BaPbCr2O8 (I-4)

This crystal was derived from BaCrO4 (I41/a; itself a constructed crystal) by replacing 50% of the Ba by Pb in an ordered pattern.

We optimised the atoms and lattice with plane-wave HSE06 in VASP, keeping the symmetry. We then ran PBEsol+U (VASP; U = 3 eV on Cr d) on the result. For comparison we relaxed it with r2SCAN (VASP).

Computing times, on virtual CPUs of a shared AMD EPYC server
Method | k-points | One run
HSE06 (VASP) | 3×3×3 | 12 min on 16 CPUs
r2SCAN (VASP) | 5×5×5 | 5.3 min on 2 CPUs
PBEsol+U (VASP) | 5×5×5 | 4.5 min on 1 CPU
OFR2 (VASP) | 5×5×5 | 3.2 min on 2 CPUs
mBJ (VASP) | 5×5×5 | 29 min on 1 CPU
DD-RSH-CAM (VASP) | 3×3×3 | 9.3 min on 16 CPUs
One run is the wall time to compute the 12-atom cell from scratch, at fixed geometry with those k-points, plus any analysis of its bands, orbitals and charges, which differs between methods. One run of DD-RSH-CAM (VASP) leaves out the run for its permittivity. Semilocal runs correct the energies, forces and stresses of HSE06 (VASP) for a coarse k-mesh, and a single run's time leaves them out.

The properties listed below are for a state with no moment on Cr. Spin-orbit coupling is left out of the properties listed below, though the crystal holds Pb. The HSE06 k-mesh is coarse, which can put its gap about 0.05 eV off.

{"space_group": "I-4 (No. 82)", "abc_angstrom": [5.287, 5.287, 12.849], "angles": [90, 90, 90], "sites": [["O", "8g", 0.2343, 0.3935, 0.3203], ["O", "8g", 0.414, 0.2606, 0.0721], ["Cr", "2c", 0, 0.5, 0.25], ["Cr", "2b", 0, 0, 0.5], ["Pb", "2d", 0.5, 0, 0.25], ["Ba", "2a", 0, 0, 0]]}

At 0 K, the machine-learned potential PET-MAD-S 1.6 finds it unstable, with imaginary vibration at the zone centre (down to 48i cm⁻¹). Its HSE06 energy of mixing from BaCrO4 and PbCrO4 in the I41/a structure is +6 meV/atom.

Band gap (eV): HSE06 gives 3.63, r2SCAN gives 2.35, PBEsol+U gives 2.51
Formation energy (eV/atom): HSE06 gives −1.824, r2SCAN gives −2.094
Volume per atom (Å³): HSE06 gives 14.97, r2SCAN gives 14.90
Harmonic-mean electron mass (m_e): r2SCAN gives 1.929

In HSE06 the gap is nearly direct. The hybrid DD-RSH-CAM in the program VASP disagrees on the band gap, giving 4.78 eV.